Relaxed structures: Cu6Sn5 with Co on 2 of 12 Cu sites

The cell and atoms relaxed within their starting symmetry. The learned potential PET-MAD chose the sites of any additives.

The crystal (Co2Cu10Sn10), relaxed in r2SCAN:
{"group": "C2/c", "cell": {"a": 10.943, "b": 7.238, "c": 9.704, "beta": 98.92}, "sites": [["Co", "4e", 0, 0.1614, 0.25], ["Cu", "4a", 0, 0, 0], ["Cu", "8f", 0.099, 0.4901, 0.1993], ["Cu", "8f", 0.1974, 0.0017, 0.8976], ["Sn", "4e", 0, 0.1867, 0.75], ["Sn", "8f", 0.1068, 0.3368, 0.4605], ["Sn", "8f", 0.2066, 0.1629, 0.1476]]}
